Relaxed structures from a DFT study of Ga on Si's site next to interstitial H in SiO2 (P3221)

They can include metastable forms and reference structures, such as a clean host or a free molecule. Learned potentials proposed many of the starting structures, and made any amorphous part.

A periodic cell (GaHO96Si47, charge -1, net moment 1 μB), relaxed in HSE06:
145
Lattice="-12.2981 4.2602 0 -2.4596 -12.7805 0 7.3788 4.2602 10.8321" pbc="T T T"
Si -8.497 -6.313 0.024
Si -11.016 -2.064 0.014
Si -1.156 -2.01 0.01
O -7.014 -6.051 0.603
O -11.724 -5.95 0.587
O -2.167 -6.008 0.59
O -7.082 2.525 0.632
O -4.61 -10.287 0.653
O -9.566 -1.801 0.665
O -4.626 -1.771 0.654
O -12.006 2.481 0.659
O -7.083 -2.487 1.14
O -9.531 1.779 1.145
O -4.626 1.778 1.142
O -9.394 -6.844 1.25
O -4.582 -6.764 1.163
O -12.026 -2.533 1.176
O -2.171 -2.491 1.17
O -2.177 -11.179 1.265
Si -3.609 -10.827 1.816
Si -10.894 -6.529 1.8
Si -6.043 -6.535 1.794
Si -1.195 -6.512 1.774
Si -8.528 -2.259 1.808
Si -3.628 -2.275 1.818
Si -10.98 2.007 1.804
Si -6.076 2.024 1.786
O -11.504 -7.891 2.437
O -6.594 0.642 2.43
O -6.563 -7.909 2.453
O -1.749 -7.844 2.471
O -4.133 -3.664 2.456
O -8.988 -3.641 2.479
O -11.469 0.615 2.451
O -1.801 0.618 2.457
H -0.782 -9.947 2.587
O -1.1 -5.361 2.905
O -3.581 -9.688 2.98
O -10.758 -5.483 3.038
O -6.005 -5.411 2.953
O -3.588 -1.185 3.005
O -8.45 -1.124 2.951
O 1.387 -1.141 2.966
O -5.993 3.13 2.956
Si -7.504 -8.526 3.608
Si -2.645 -8.549 3.609
Si -9.895 -4.285 3.645
Si -5.069 -4.284 3.617
Si -0.135 -4.269 3.582
Si -7.503 0.006 3.598
Si -2.664 -0.024 3.636
Si -9.979 4.276 3.589
O -1.045 -3.116 4.237
O -8.427 -7.385 4.267
O -3.585 -7.419 4.268
O -10.862 -3.16 4.272
O -5.997 -3.142 4.266
O -8.434 1.133 4.267
O -3.606 1.082 4.326
O 1.37 1.103 4.302
O 0.771 -4.932 4.738
O -6.547 -0.63 4.729
O -9.034 3.645 4.737
O -1.709 -9.155 4.786
O -8.942 -4.857 4.815
O -4.153 -4.923 4.78
O -1.686 -0.635 4.767
O -4.119 3.611 4.764
Si -8.495 -6.274 5.432
Si -3.625 -6.302 5.422
Si 1.316 -6.287 5.411
Si -6.065 -2.007 5.414
Si -1.143 -2.007 5.402
Si -3.634 2.237 5.447
Si 1.286 2.249 5.429
Si -8.522 2.278 5.399
O -2.161 -6.047 6.042
O -7.073 2.553 6.04
O -7.045 -6.083 6.091
O -4.614 -1.791 6.072
O -9.556 -1.738 6.089
O 0.302 -1.745 6.061
O -2.177 2.456 6.095
O 2.74 2.505 6.074
O -2.145 -2.534 6.545
O -4.597 -6.834 6.591
O 0.294 -6.796 6.55
O -7.102 -2.463 6.553
O 2.762 -2.47 6.554
O -4.642 1.788 6.619
O 0.288 1.756 6.599
O -7.084 6.026 6.559
Si -6.044 -6.59 7.248
Si -1.151 -6.532 7.202
Si -3.596 -2.319 7.212
Si -8.532 -2.224 7.246
Si 1.316 -2.236 7.216
Si -6.114 2.017 7.223
Si 3.766 2.012 7.215
Si -1.163 1.983 7.257
O -4.069 -3.735 7.803
O -6.683 0.64 7.803
O -1.676 -7.9 7.865
O -9.044 -3.619 7.87
O 0.799 -3.618 7.857
O -1.659 0.606 7.924
O 3.261 0.634 7.877
O -4.131 4.814 7.882
O -1.051 -5.403 8.347
O -5.948 -5.489 8.401
O 3.814 -5.372 8.404
O -3.498 -1.201 8.371
O 1.385 -1.113 8.371
O -6.053 3.118 8.401
O -1.085 3.123 8.398
O 3.85 3.134 8.366
Si 2.33 -8.516 9.024
Si -5.071 -4.257 8.979
Si -0.123 -4.268 9.01
Si 2.307 0.029 9.029
Si -7.578 0.074 9.039
Si -5.079 4.223 9.046
Si -0.152 4.274 9.03
Si -2.599 -0.063 9.061
O -6.035 -3.103 9.436
O 3.733 -2.999 9.557
O 1.365 1.185 9.639
O 1.384 -7.395 9.681
O -1.07 -3.152 9.673
O -3.543 1.074 9.696
O -5.992 5.377 9.695
O -1.079 5.422 9.666
O 0.816 -4.893 10.158
O -4.141 -4.849 10.177
O -1.658 -0.676 10.219
O 3.201 -0.559 10.234
O -4.151 3.574 10.192
O 5.709 3.616 10.175
O 0.788 3.667 10.194
O -6.682 -0.362 10.26
Si 1.329 -6.264 10.831
Si 3.744 -1.973 10.798
Ga -6.029 -1.945 10.819
Si 1.303 2.278 10.822
Si -1.16 6.558 10.815
